Relaxed structures from a DFT study of WO3 (P-1)

They can include metastable forms and reference structures, such as a clean host or a free molecule. Learned potentials proposed many of the starting structures, and made any amorphous part.

A crystal (WO3), relaxed in rev-vdW-DF2:
{"group": "Pbcn", "cell": {"a": 7.368, "b": 7.76, "c": 7.56}, "sites": [["O", "8d", 0.001, 0.285, 0.5395], ["O", "8d", 0.2091, 0.2583, 0.2584], ["O", "8d", 0.2132, 0.006, 0.0093], ["W", "8d", 0.2434, 0.2817, 0.0233]]}

A crystal (WO3), relaxed in rev-vdW-DF2:
{"group": "P-1", "cell": {"a": 7.391, "b": 7.499, "c": 7.719, "alpha": 88.72, "beta": 89.0, "gamma": 89.01}, "sites": [["O", "2i", 0.0011, 0.9625, 0.7897], ["O", "2i", 0.0024, 0.5387, 0.7135], ["O", "2i", 0.2103, 0.2417, 0.781], ["O", "2i", 0.2113, 0.0216, 0.4939], ["O", "2i", 0.2126, 0.7427, 0.2759], ["O", "2i", 0.2132, 0.5204, 0.0061], ["O", "2i", 0.2864, 0.4603, 0.5061], ["O", "2i", 0.2869, 0.7421, 0.7183], ["O", "2i", 0.2892, 0.9614, 0.994], ["O", "2i", 0.2903, 0.2423, 0.2241], ["O", "2i", 0.4978, 0.5379, 0.2149], ["O", "2i", 0.4992, 0.9624, 0.2877], ["W", "2i", 0.2413, 0.9772, 0.2188], ["W", "2i", 0.2473, 0.4738, 0.2804], ["W", "2i", 0.2524, 0.4791, 0.7831], ["W", "2i", 0.259, 0.9824, 0.716]]}

A crystal (WO3), relaxed in rev-vdW-DF2:
{"group": "P-42_1m", "cell": {"a": 7.604, "c": 3.905}, "sites": [["O", "4e", 0.2441, 0.2559, 0.0106], ["O", "8f", 0.0058, 0.7491, 0.5046], ["W", "4e", 0.2312, 0.2688, 0.5572]]}
